Relaxed structures: In0.875Ga0.125As/In0.25Al0.75As0.6875Sb0.3125 on In0.625Al0.375As(001)

Each layer is strained to the substrate's lattice, and an alloy is one quasirandom cell.

Bulk In0.25Al0.75As0.6875Sb0.3125, strained in its (001) plane (12 Al, 11 As, 4 In and 5 Sb atoms), relaxed in r2SCAN+rVV10:
32
Lattice="8.3835 0 0 0 8.3835 0 0 0 11.8034" pbc="T T T"
Al 4.273 4.104 0.771
Al 4.17 0.084 0.881
Al 8.268 4.21 0.854
In 0.018 8.364 0.951
Sb 2.111 4.193 2.288
As 6.24 4.175 2.295
As 2.222 0.011 2.373
As 6.161 0.015 2.362
Al 6.236 2.098 3.719
Al 6.216 6.284 3.697
Al 2.134 2.005 3.775
Al 2.147 6.388 3.752
As 8.377 2.057 4.989
As 8.382 6.324 4.969
As 4.186 2.072 5.178
As 4.172 6.305 5.164
In 0.123 4.187 6.504
Al 4.093 4.194 6.483
In 0.013 0.001 6.611
Al 4.181 8.371 6.582
Sb 6.196 4.257 8.014
As 6.173 8.32 8.007
As 2.219 0.016 8.112
As 2.238 4.167 8.094
Al 2.165 6.276 9.438
Al 2.249 2.099 9.532
Al 6.239 6.407 9.497
In 6.16 1.999 9.598
Sb 0.007 6.238 10.977
Sb 0.096 2.148 11.063
Sb 4.194 6.322 11.126
As 4.094 2.061 11.199

A superlattice of the two layers (19 Al, 42 As, 3 Ga, 26 In and 6 Sb atoms), relaxed in r2SCAN:
96
Lattice="8.3835 0 0 0 8.3835 0 0 0 36.1391" pbc="T T T"
In 8.381 4.2 0.632
In 4.216 0.013 0.68
Ga 4.202 4.191 0.685
In 8.349 8.382 0.66
As 2.182 4.184 2.13
As 6.206 4.191 2.134
As 2.085 0.013 2.208
As 6.29 0.006 2.256
In 2.106 6.272 3.738
In 2.104 2.116 3.783
In 6.275 2.129 3.771
In 6.272 6.259 3.758
As 0 6.276 5.31
As 4.185 6.285 5.329
As 4.205 2.1 5.37
As 8.366 2.108 5.356
In 4.212 4.213 6.922
In 8.356 4.214 6.921
In 4.212 8.363 6.92
In 8.355 8.362 6.92
As 2.093 4.192 8.442
As 2.101 0.002 8.462
As 6.283 4.29 8.543
As 6.272 8.284 8.56
In 2.115 2.112 10.017
In 6.269 2.106 10.025
In 2.111 6.274 10.013
Ga 6.27 6.273 10.027
As 4.279 6.204 11.532
As 8.29 6.286 11.455
As 0.005 2.092 11.553
As 4.187 2.185 11.626
Ga 4.213 4.216 13.032
In 8.368 4.215 13.072
In 4.191 8.362 13.071
In 8.378 8.354 13.074
As 2.214 4.221 14.508
As 6.171 4.199 14.532
As 6.284 8.378 14.627
As 2.094 8.362 14.653
In 2.133 2.146 16.15
In 6.248 2.116 16.135
In 2.138 6.242 16.198
In 6.242 6.268 16.151
As 8.362 2.202 17.681
As 8.355 6.178 17.7
As 4.211 2.081 17.795
As 4.218 6.297 17.821
Al 4.292 4.182 19.119
Al 8.268 4.185 19.132
Al 4.211 0.004 19.179
In 8.364 0.003 19.161
As 2.2 0.002 20.609
Sb 2.1 4.183 20.586
As 6.266 4.186 20.621
As 6.182 8.381 20.674
Al 6.24 2.094 22.025
Al 6.243 6.281 22.028
Al 2.128 6.391 22.038
Al 2.137 1.986 22.056
As 0.002 2.049 23.301
As 0.012 6.321 23.312
As 4.181 2.064 23.484
As 4.163 6.308 23.462
In 0.122 4.174 24.839
Al 4.089 4.193 24.8
In 0.014 0.004 24.945
Al 4.177 8.368 24.9
As 6.165 8.321 26.34
As 2.224 0.017 26.445
As 2.243 4.164 26.431
Sb 6.188 4.253 26.354
Al 2.168 6.279 27.778
Al 6.232 6.413 27.84
Al 2.254 2.094 27.878
In 6.156 1.99 27.955
Sb 0.009 6.259 29.322
Sb 0.103 2.131 29.42
Sb 4.188 6.33 29.484
As 4.086 2.05 29.565
Al 4.268 4.104 30.929
Al 8.271 4.216 30.981
Al 4.157 0.08 31.078
In 0.04 8.36 31.15
Sb 2.095 4.203 32.44
As 6.256 4.179 32.424
As 6.16 0.018 32.549
As 2.233 0.01 32.63
Al 6.254 2.127 33.88
Al 6.228 6.264 33.857
Al 2.122 2.059 33.986
Al 2.145 6.344 33.987
As 8.354 2.086 35.209
As 8.35 6.305 35.182
As 4.215 2.204 35.331
As 4.219 6.192 35.348
